Relaxed crystal structures

InSeS (P21/c), relaxed in r2SCAN+rVV10:
{"group": "P2_1/c", "cell": {"a": 5.402, "b": 8.576, "c": 6.69, "beta": 91.77}, "sites": [["In", "4e", 0.0271, 0.0781, 0.2452], ["Se", "4e", 0.3508, 0.5966, 0.5383], ["S", "4e", 0.1678, 0.1604, 0.5877]]}
